Relaxed crystal structures

V5Te4 (C2/m), relaxed in r2SCAN+rVV10:
{"group": "C2/m", "cell": {"a": 13.497, "b": 4.064, "c": 9.37, "beta": 131.18}, "sites": [["V", "2a", 0, 0, 0], ["V", "4i", 0.318, 0, 0.705], ["V", "4i", 0.416, 0, 0.0709], ["Te", "4i", 0.0647, 0, 0.3505], ["Te", "4i", 0.2651, 0, 0.1894]]}

V3Te4 (C2/m), relaxed in r2SCAN+rVV10:
{"group": "I2/m", "cell": {"a": 6.861, "b": 3.888, "c": 12.528, "beta": 91.45}, "sites": [["V", "2a", 0, 0, 0], ["V", "4i", 0.9653, 0, 0.2541], ["Te", "4i", 0.3349, 0, 0.3649], ["Te", "4i", 0.3375, 0, 0.8883]]}

V2Te (Pmmn), relaxed in r2SCAN:
{"group": "Pmmn", "origin": 2, "cell": {"a": 3.728, "b": 4.23, "c": 6.854}, "sites": [["V", "2a", 0.25, 0.25, 0.1882], ["V", "2b", 0.25, 0.75, 0.5163], ["Te", "2a", 0.25, 0.25, 0.7876]]}

V9Te8 (P3m1), relaxed in r2SCAN:
{"group": "P3m1", "cell": {"a": 8.508, "c": 6.027}, "sites": [["V", "1a", 0, 0, 0.525], ["V", "3d", 0.1696, 0.8304, 0.1986], ["V", "3d", 0.168, 0.832, 0.6959], ["V", "1c", "2/3", "1/3", 0.1726], ["V", "1c", "2/3", "1/3", 0.7175], ["Te", "1a", 0, 0, -0.0345], ["Te", "3d", 0.4972, 0.5028, -0.0518], ["Te", "3d", 0.8215, 0.1785, 0.4537], ["Te", "1b", "1/3", "2/3", 0.4512]]}

V18Te17 (P-6m2), relaxed in r2SCAN+rVV10:
{"group": "P-6m2", "cell": {"a": 12.296, "c": 6.114}, "sites": [["V", "6n", 0.1064, 0.8936, 0.2435], ["V", "6n", 0.4461, 0.5539, 0.2525], ["V", "6n", 0.7796, 0.2204, 0.2499], ["Te", "6l", 0.3299, -0.0012, 0], ["Te", "1c", "1/3", "2/3", 0], ["Te", "1e", "2/3", "1/3", 0], ["Te", "3k", 0.2197, 0.7803, 0.5], ["Te", "3k", 0.5576, 0.4424, 0.5], ["Te", "3k", 0.8926, 0.1074, 0.5]]}

V19Te16 (Pm), relaxed in r2SCAN+rVV10:
{"group": "Pm", "cell": {"a": 13.553, "b": 8.107, "c": 9.397, "beta": 131.61}, "sites": [["V", "1a", 0.0009, 0, 0.0014], ["V", "1b", 0, 0.5, 0], ["V", "1a", 0.3172, 0, 0.7091], ["V", "1b", 0.3143, 0.5, 0.7045], ["V", "1a", 0.6832, 0, 0.2956], ["V", "1b", 0.6834, 0.5, 0.2983], ["V", "1b", 0.4159, 0.5, 0.0764], ["V", "1a", 0.5888, 0, 0.9247], ["V", "1b", 0.5824, 0.5, 0.9293], ["V", "2c", 0.4992, 0.2486, 0.001], ["V", "2c", 0.8178, 0.2518, 0.704], ["V", "2c", 0.181, 0.2478, 0.294], ["V", "2c", 0.913, 0.2499, 0.0714], ["V", "2c", 0.0882, 0.2496, 0.9289], ["Te", "1a", 0.0632, 0, 0.3509], ["Te", "1b", 0.0636, 0.5, 0.3482], ["Te", "1a", 0.9354, 0, 0.6504], ["Te", "1b", 0.9373, 0.5, 0.6521], ["Te", "1a", 0.2643, 0, 0.1881], ["Te", "1b", 0.2664, 0.5, 0.194], ["Te", "1a", 0.7346, 0, 0.8053], ["Te", "1b", 0.7334, 0.5, 0.8085], ["Te", "2c", 0.5665, 0.2471, 0.3473], ["Te", "2c", 0.4338, 0.2506, 0.6499], ["Te", "2c", 0.7652, 0.2509, 0.19], ["Te", "2c", 0.2372, 0.2514, 0.8123]]}

V19Te16 (Pm), relaxed in r2SCAN+rVV10:
{"group": "Pm", "cell": {"a": 13.728, "b": 8.041, "c": 9.65, "beta": 133.05}, "sites": [["V", "1a", 0, 0, 0], ["V", "1b", 0.0015, 0.5, 0.002], ["V", "1a", 0.4125, 0, 0.0636], ["V", "1b", 0.316, 0.5, 0.7117], ["V", "1a", 0.6683, 0, 0.2653], ["V", "1b", 0.6814, 0.5, 0.2864], ["V", "1b", 0.3965, 0.5, 0.0822], ["V", "1a", 0.5813, 0, 0.9288], ["V", "1b", 0.601, 0.5, 0.9153], ["V", "2c", 0.5019, 0.2857, 0.004], ["V", "2c", 0.8193, 0.2495, 0.7104], ["V", "2c", 0.1848, 0.2483, 0.2965], ["V", "2c", 0.9126, 0.2487, 0.0688], ["V", "2c", 0.091, 0.2519, 0.934], ["Te", "1a", 0.0742, 0, 0.3503], ["Te", "1b", 0.066, 0.5, 0.3457], ["Te", "1a", 0.9325, 0, 0.6526], ["Te", "1b", 0.9346, 0.5, 0.6552], ["Te", "1a", 0.2705, 0, 0.1962], ["Te", "1b", 0.2694, 0.5, 0.2077], ["Te", "1a", 0.7299, 0, 0.8043], ["Te", "1b", 0.7333, 0.5, 0.7983], ["Te", "2c", 0.5669, 0.2508, 0.347], ["Te", "2c", 0.4347, 0.2542, 0.6616], ["Te", "2c", 0.7707, 0.2521, 0.1922], ["Te", "2c", 0.234, 0.2528, 0.8135]]}

V9Te8 (Pm), relaxed in r2SCAN:
{"group": "Pm", "cell": {"a": 13.626, "b": 4.085, "c": 9.629, "beta": 132.63}, "sites": [["V", "1a", 0, 0, 0], ["V", "1a", 0.4053, 0, 0.0722], ["V", "1a", 0.6776, 0, 0.282], ["V", "1a", 0.5825, 0, 0.9239], ["V", "1b", 0.4902, 0.5, -0.0078], ["V", "1b", 0.8171, 0.5, 0.7112], ["V", "1b", 0.1862, 0.5, 0.2959], ["V", "1b", 0.9155, 0.5, 0.0718], ["V", "1b", 0.0934, 0.5, 0.9362], ["Te", "1a", 0.0742, 0, 0.3478], ["Te", "1a", 0.9322, 0, 0.6559], ["Te", "1a", 0.2708, 0, 0.2014], ["Te", "1a", 0.7313, 0, 0.808], ["Te", "1b", 0.5676, 0.5, 0.3446], ["Te", "1b", 0.4314, 0.5, 0.6646], ["Te", "1b", 0.7636, 0.5, 0.186], ["Te", "1b", 0.2326, 0.5, 0.8111]]}
